Relaxed structures: Pm-3m BaNbO3(110) on I-42d CuInSe2(110)

2 cells of BaNbO3(110) on 1 of CuInSe2(110), with [1-11] along [1-11]; the film is strained by +0.5% and +0.1% in the plane and −0.1% along its normal. The learned potential PET-MAD placed the film on the substrate, for up to three pairs of terminations. DFT then relaxed up to 6 Å on each side of the interface, with the rest of the substrate held and the rest of the film rigid, and the same atoms of each slab alone.

The strained slab of Pm-3m BaNbO3(110) alone (8 Ba, 8 Nb and 24 O atoms), relaxed in r2SCAN+rVV10:
40
Lattice="7.1032 0 0 -2.3901 6.689 0 0 0 25.6" pbc="T T F"
O 0.062 2.482 7.28
O 2.419 5.826 7.28
Ba 4.837 1.622 8.337
Ba 0.09 4.968 8.337
Nb 1.198 1.686 8.459
O 2.575 3.214 8.484
Nb 3.555 5.031 8.459
O -2.172 6.559 8.484
O 2.607 0.69 9.856
O 4.963 4.034 9.856
O 2.62 5.683 10.05
O 0.263 2.338 10.05
O 4.902 1.574 11.325
Nb -1.027 3.25 11.334
O 0.156 4.919 11.325
Nb 1.329 6.594 11.334
Ba 2.546 3.236 11.356
Ba -2.201 6.58 11.356
O 2.531 0.744 12.792
O 0.154 2.417 12.794
O 4.887 4.088 12.792
O 2.511 5.761 12.794
Nb 1.348 1.579 14.25
Ba 4.918 1.561 14.25
Ba 0.171 4.905 14.25
Nb 3.704 4.923 14.25
O 2.522 3.252 14.252
O -2.225 6.596 14.252
O 2.599 0.693 15.571
O 4.956 4.038 15.571
O 0.215 2.373 15.744
O 2.572 5.718 15.744
Nb 3.566 0.015 17.135
O 4.905 1.572 17.101
Nb -1.181 3.359 17.135
O 0.159 4.917 17.101
Ba 2.473 3.289 17.259
Ba -2.273 6.634 17.259
O 2.441 0.805 18.336
O 4.797 4.149 18.336
